Relaxed structures: Pca21 HfO2(100) on Fm-3m BaSe(100)

4 cells of HfO2(100) on 5 of BaSe(100), with [001] along [01-3]; the film is strained by +4.2% and +3.7% in the plane and −2.6% along its normal. The learned potential PET-MAD placed the film on the substrate, for up to three pairs of terminations. DFT then relaxed up to 6 Å on each side of the interface, with the rest of the substrate held and the rest of the film rigid, and the same atoms of each slab alone.

The interface (30 Ba, 56 Hf, 112 O and 30 Se atoms), relaxed in r2SCAN+rVV10:
228
Lattice="4.6734 9.3468 0 -9.3468 4.6734 0 0 0 50.4" pbc="T T F"
Se 0.002 0.005 7.015
Ba -2.334 2.34 7.038
Se -4.672 4.679 7.015
Se 0.002 4.679 7.015
Ba -7.008 7.014 7.038
Ba -2.334 7.014 7.038
Ba 2.339 7.014 7.038
Se -4.672 9.352 7.015
Se 0.002 9.352 7.015
Ba -2.334 11.687 7.038
Ba 0.003 0.005 10.267
Se -2.335 2.343 10.273
Ba -4.67 4.679 10.267
Ba 0.003 4.679 10.267
Se -7.008 7.017 10.273
Se -2.335 7.017 10.273
Se 2.338 7.017 10.273
Ba -4.67 9.352 10.267
Ba 0.003 9.352 10.267
Se -2.335 11.69 10.273
Se 0 0 13.588
Ba -2.337 2.337 13.588
Se -4.673 4.673 13.588
Se 0 4.673 13.588
Ba -7.01 7.01 13.588
Ba -2.337 7.01 13.588
Ba 2.337 7.01 13.588
Se -4.673 9.347 13.588
Se 0 9.347 13.588
Ba -2.337 11.684 13.588
Ba 0 0 16.892
Se -2.337 2.337 16.892
Ba -4.673 4.673 16.892
Ba 0 4.673 16.892
Se -7.01 7.01 16.892
Se -2.337 7.01 16.892
Se 2.337 7.01 16.892
Ba -4.673 9.347 16.892
Ba 0 9.347 16.892
Se -2.337 11.684 16.892
Ba -2.344 2.332 20.122
Ba -7.013 6.982 20.13
Se -4.664 9.346 20.099
Se -0.029 4.65 20.237
Ba -2.316 6.998 20.227
Ba 2.324 7.025 20.24
Se 0.011 9.373 20.244
Se 4.609 9.371 20.227
Ba -2.35 11.705 20.221
Se -4.616 4.642 20.27
Se -6.96 6.985 23.221
Ba -4.712 9.335 23.332
Se -2.472 11.659 23.426
Se -2.249 6.969 23.546
Ba -9.303 4.653 23.641
Ba 0.328 4.708 23.638
Se 2.388 7.112 23.57
Ba -0.17 9.281 23.65
Ba -4.803 4.718 23.671
Se -2.721 2.083 24.775
O -1.041 4.726 25.793
O -4.576 9.61 25.908
O -6.865 4.994 26.025
O -3.703 5.96 25.997
O 0.136 7.566 25.952
O 1.602 3.969 26.072
O 3.928 8.598 26.132
O -1.076 10.361 26.087
Hf -1.679 6.542 26.283
Hf 1.95 8.014 26.756
Hf -2.918 10.104 26.916
Hf 0.464 11.208 26.921
Hf -5.251 5.569 27.106
Hf -6.158 9.162 27.088
Hf -0.091 3.702 27.221
Hf -8.489 4.456 27.187
O -2.478 8.194 27.471
O 0.158 1.654 27.63
O -4.804 3.642 27.58
O 2.53 6.295 27.609
O 1.706 9.897 27.849
O -3.152 11.93 27.938
O -5.666 7.393 28.032
O -0.768 5.488 28.206
O -1.815 3.055 28.373
O 0.756 7.735 28.506
O -4.337 9.706 28.497
O -6.769 5.052 28.611
O 1.45 3.977 28.719
O -0.792 10.743 28.707
O -3.548 5.945 28.777
O 4.115 8.657 28.809
Hf -1.222 1.259 29.29
Hf -3.541 7.93 29.313
Hf -5.885 3.358 29.42
Hf 1.059 5.97 29.415
Hf -2.249 4.627 29.665
Hf -6.993 6.908 29.735
Hf 0.12 9.231 29.699
Hf -4.613 11.549 29.683
O -4.037 3.458 30.217
O -1.685 8.098 30.154
O -6.384 10.552 30.233
O 0.591 1.29 30.285
O 1.924 9.83 30.622
O -0.401 5.158 30.734
O -5.125 7.488 30.671
O -2.773 12.139 30.664
O -1.648 2.849 30.922
O -6.316 5.19 30.988
O 0.69 7.504 30.981
O -3.973 9.874 30.98
O -2.86 5.781 31.402
O -7.533 8.118 31.402
O -0.523 10.455 31.402
O -5.197 12.791 31.402
Hf -3.45 2.303 31.931
Hf -8.123 4.64 31.931
Hf -1.113 6.976 31.931
Hf -5.786 9.313 31.931
Hf -0.088 3.545 32.251
Hf -4.762 5.882 32.251
Hf 2.249 8.219 32.251
Hf -2.425 10.555 32.251
O 0.007 1.425 32.782
O -4.666 3.761 32.782
O 2.344 6.098 32.782
O -2.33 8.435 32.782
O -0.774 5.329 33.289
O -5.447 7.666 33.289
O 1.563 10.003 33.289
O -3.11 12.339 33.289
O -1.943 2.993 33.438
O -6.617 5.329 33.438
O 0.394 7.666 33.438
O -4.28 10.003 33.438
O 1.176 3.761 33.945
O -3.498 6.098 33.945
O 3.513 8.434 33.945
O -1.161 10.771 33.945
Hf -1.256 1.208 34.475
Hf -5.929 3.545 34.475
Hf 1.081 5.882 34.475
Hf -3.593 8.218 34.475
Hf -2.281 4.64 34.796
Hf -6.955 6.977 34.796
Hf 0.056 9.313 34.796
Hf -4.618 11.65 34.796
O -4.027 3.445 35.326
O -8.7 5.782 35.326
O -1.69 8.118 35.326
O -6.364 10.455 35.326
O -0.437 5.16 35.833
O -5.111 7.497 35.833
O 1.899 9.834 35.833
O -2.774 12.17 35.833
O -1.605 2.823 35.983
O -6.278 5.16 35.983
O 0.732 7.497 35.983
O -3.941 9.833 35.983
O -2.86 5.781 36.49
O -7.533 8.118 36.49
O -0.523 10.455 36.49
O -5.197 12.791 36.49
Hf -3.45 2.303 37.02
Hf -8.123 4.64 37.02
Hf -1.113 6.976 37.02
Hf -5.786 9.313 37.02
Hf -0.088 3.545 37.34
Hf -4.762 5.882 37.34
Hf 2.249 8.219 37.34
Hf -2.425 10.555 37.34
O 0.007 1.425 37.871
O -4.666 3.761 37.871
O 2.344 6.098 37.871
O -2.33 8.435 37.871
O -0.751 5.306 38.284
O -5.425 7.642 38.284
O 1.586 9.979 38.284
O -3.088 12.316 38.284
O -1.92 3.001 38.693
O -6.593 5.338 38.693
O 0.417 7.675 38.693
O -4.256 10.011 38.693
O 1.249 3.875 39.012
O -3.424 6.212 39.012
O 3.586 8.549 39.012
O -1.087 10.885 39.012
Hf -1.273 1.114 39.662
Hf -5.946 3.451 39.662
Hf 1.064 5.788 39.662
Hf -3.609 8.124 39.662
Hf -2.292 4.705 39.8
Hf -6.966 7.041 39.8
Hf 0.044 9.378 39.8
Hf -4.629 11.715 39.8
O 0.491 1.783 40.459
O -4.183 4.119 40.459
O 2.827 6.456 40.459
O -1.846 8.793 40.459
O -0.759 5.695 40.732
O -5.432 8.032 40.732
O 1.578 10.368 40.732
O -3.095 12.705 40.732
O -1.988 3.665 41.632
O 1.414 4.776 41.636
O -6.662 6.001 41.632
O -3.26 7.113 41.636
O 0.349 8.338 41.632
O 3.751 9.45 41.636
O -4.325 10.675 41.632
O -0.923 11.786 41.636
Hf -3.874 3.245 42.376
Hf -8.548 5.582 42.376
Hf -1.538 7.918 42.376
Hf -6.211 10.255 42.376
Hf -0.368 4.508 42.514
Hf -5.041 6.845 42.514
Hf 1.969 9.182 42.514
Hf -2.704 11.518 42.514
O 0.236 2.62 43.198
O -4.437 4.957 43.198
O 2.573 7.293 43.198
O -2.1 9.63 43.198
O -0.943 6.202 43.367
O -5.617 8.538 43.367
O 1.393 10.875 43.367
O -3.28 13.212 43.367

The strained slab of Pca21 HfO2(100) alone (56 Hf and 112 O atoms), relaxed in r2SCAN+rVV10:
168
Lattice="4.6734 9.3468 0 -9.3468 4.6734 0 0 0 30.72" pbc="T T F"
O -4.783 9.628 6.599
O -1.406 4.474 6.723
O -7.224 4.879 6.721
O -1.469 10.627 6.689
O 1.568 3.66 6.846
O -3.825 6.064 6.762
O -0.164 7.262 6.799
O 3.434 8.358 6.786
Hf -1.908 6.263 7.455
Hf 1.559 7.862 7.542
Hf -5.558 5.523 7.578
Hf -3.194 10.074 7.604
Hf -4.271 13.636 7.679
Hf -6.259 9.059 7.799
Hf -0.012 11.187 7.767
Hf -0.146 3.563 7.89
O -0.079 1.489 8.278
O -4.875 3.736 8.299
O -2.523 8.297 8.257
O 1.32 9.831 8.286
O 2.26 6.126 8.364
O -3.441 11.92 8.59
O -5.606 7.316 8.738
O -0.672 5.329 9.009
O -1.818 2.965 9.23
O -6.73 5.136 9.331
O -4.477 9.681 9.268
O -3.14 6.022 9.41
O 0.647 7.683 9.366
O 1.449 3.833 9.506
O 3.93 8.609 9.531
O -0.927 10.818 9.493
Hf -3.538 7.944 10.033
Hf -1.16 1.216 10.112
Hf -5.895 3.548 10.237
Hf 1.08 5.878 10.185
Hf -4.631 11.54 10.413
Hf -2.177 4.563 10.463
Hf -6.942 6.918 10.452
Hf 0.044 9.232 10.483
O -4.028 3.506 10.983
O -8.712 5.915 11.027
O -1.708 8.15 10.957
O -6.39 10.537 11.013
O 1.878 9.844 11.322
O -5.104 7.443 11.416
O -2.783 12.159 11.382
O -0.392 5.13 11.533
O -1.631 2.806 11.742
O -6.289 5.127 11.746
O -3.977 9.885 11.741
O 0.676 7.516 11.769
O -2.86 5.774 12.171
O -7.533 8.111 12.171
O -0.523 10.448 12.171
O -5.197 12.784 12.171
Hf -3.45 2.296 12.701
Hf -8.123 4.632 12.701
Hf -1.113 6.969 12.701
Hf -5.786 9.306 12.701
Hf -0.088 3.538 13.021
Hf -4.762 5.875 13.021
Hf 2.249 8.211 13.021
Hf -2.425 10.548 13.021
O 0.007 1.417 13.552
O -4.666 3.754 13.552
O 2.344 6.091 13.552
O -2.329 8.428 13.552
O -0.774 5.322 14.059
O -5.447 7.659 14.059
O 1.563 9.995 14.059
O -3.11 12.332 14.059
O -1.943 2.985 14.208
O -6.617 5.322 14.208
O 0.394 7.659 14.208
O -4.28 9.995 14.208
O 1.176 3.754 14.715
O -3.497 6.091 14.715
O 3.513 8.427 14.715
O -1.161 10.764 14.715
Hf -1.256 1.201 15.245
Hf -5.929 3.538 15.245
Hf 1.081 5.875 15.245
Hf -3.592 8.211 15.245
Hf -2.281 4.633 15.566
Hf -6.954 6.969 15.566
Hf 0.056 9.306 15.566
Hf -4.618 11.643 15.566
O -4.027 3.438 16.095
O -8.7 5.774 16.095
O -1.69 8.111 16.095
O -6.364 10.448 16.095
O -0.437 5.153 16.603
O -5.111 7.49 16.603
O 1.9 9.826 16.603
O -2.774 12.163 16.603
O -1.605 2.816 16.752
O -6.278 5.153 16.752
O 0.732 7.489 16.752
O -3.941 9.826 16.752
O -2.86 5.774 17.26
O -7.533 8.111 17.26
O -0.523 10.448 17.26
O -5.197 12.784 17.26
Hf -3.45 2.296 17.79
Hf -8.123 4.632 17.79
Hf -1.113 6.969 17.79
Hf -5.786 9.306 17.79
Hf -0.088 3.538 18.109
Hf -4.762 5.875 18.109
Hf 2.249 8.211 18.109
Hf -2.425 10.548 18.109
O 0.007 1.417 18.64
O -4.666 3.754 18.64
O 2.344 6.091 18.64
O -2.329 8.428 18.64
O -0.751 5.298 19.054
O -5.425 7.635 19.054
O 1.586 9.972 19.054
O -3.088 12.309 19.054
O -1.919 2.994 19.462
O -6.593 5.331 19.462
O 0.417 7.667 19.462
O -4.256 10.004 19.462
O 1.25 3.868 19.781
O -3.424 6.205 19.781
O 3.586 8.541 19.781
O -1.087 10.878 19.781
Hf -1.273 1.107 20.432
Hf -5.946 3.444 20.432
Hf 1.064 5.78 20.432
Hf -3.609 8.117 20.432
Hf -2.292 4.697 20.569
Hf -6.966 7.034 20.569
Hf 0.045 9.371 20.569
Hf -4.629 11.707 20.569
O 0.491 1.775 21.228
O -4.183 4.112 21.228
O 2.827 6.449 21.228
O -1.846 8.786 21.228
O -0.759 5.688 21.501
O -5.432 8.024 21.501
O 1.578 10.361 21.501
O -3.095 12.698 21.501
O -1.988 3.658 22.402
O 1.414 4.769 22.405
O -6.662 5.994 22.402
O -3.26 7.106 22.405
O 0.349 8.331 22.402
O 3.751 9.442 22.405
O -4.325 10.668 22.402
O -0.923 11.779 22.405
Hf -3.874 3.238 23.146
Hf -8.548 5.574 23.146
Hf -1.537 7.911 23.146
Hf -6.211 10.248 23.146
Hf -0.368 4.501 23.284
Hf -5.041 6.838 23.284
Hf 1.969 9.174 23.284
Hf -2.704 11.511 23.284
O 0.237 2.613 23.967
O -4.437 4.949 23.967
O 2.573 7.286 23.967
O -2.1 9.623 23.967
O -0.943 6.194 24.137
O -5.617 8.531 24.137
O 1.393 10.868 24.137
O -3.28 13.204 24.137
